Relaxed surfaces of MgNb2Ru3 (P4/mmm)

Miller indices refer to the conventional cell with roughly a = 3.2 Å, c = 9.5 Å. A slab's termination, or an adsorbate's site, needn't be the most stable one. Unless it was free, the lattice is the bulk crystal's, which may come from another functional.

A (001) slab with Mg2Ru beyond the crystal's formula (Mg3Nb2Ru4), relaxed in r2SCAN:
9
Lattice="3.1533 0 0 0 3.1533 0 0 0 27.5134" pbc="T T F"
Mg 0 0 7.554
Ru 1.577 1.577 9.139
Nb 0 0 10.645
Ru 1.577 1.577 12.132
Mg 0 0 13.757
Ru 1.577 1.577 15.381
Nb 0 0 16.868
Ru 1.577 1.577 18.375
Mg 0 0 19.96

A (001) slab with Mg beyond the crystal's formula (Mg2Nb2Ru3), relaxed in r2SCAN:
7
Lattice="3.1533 0 0 0 3.1533 0 0 0 24.2246" pbc="T T F"
Mg 0 0 7.405
Ru 1.577 1.577 9.072
Nb 0 0 10.465
Ru 1.577 1.577 12.112
Nb 0 0 13.76
Ru 1.577 1.577 15.152
Mg 0 0 16.82

A (001) slab with Mg3 beyond the crystal's formula (Mg4Nb2Ru3), relaxed in r2SCAN:
9
Lattice="3.1533 0 0 0 3.1533 0 0 0 27.6128" pbc="T T F"
Mg 1.577 1.577 6.917
Mg 0 0 9.076
Ru 1.577 1.577 10.765
Nb 0 0 12.168
Ru 1.577 1.577 13.806
Nb 0 0 15.445
Ru 1.577 1.577 16.848
Mg 0 0 18.536
Mg 1.577 1.577 20.695
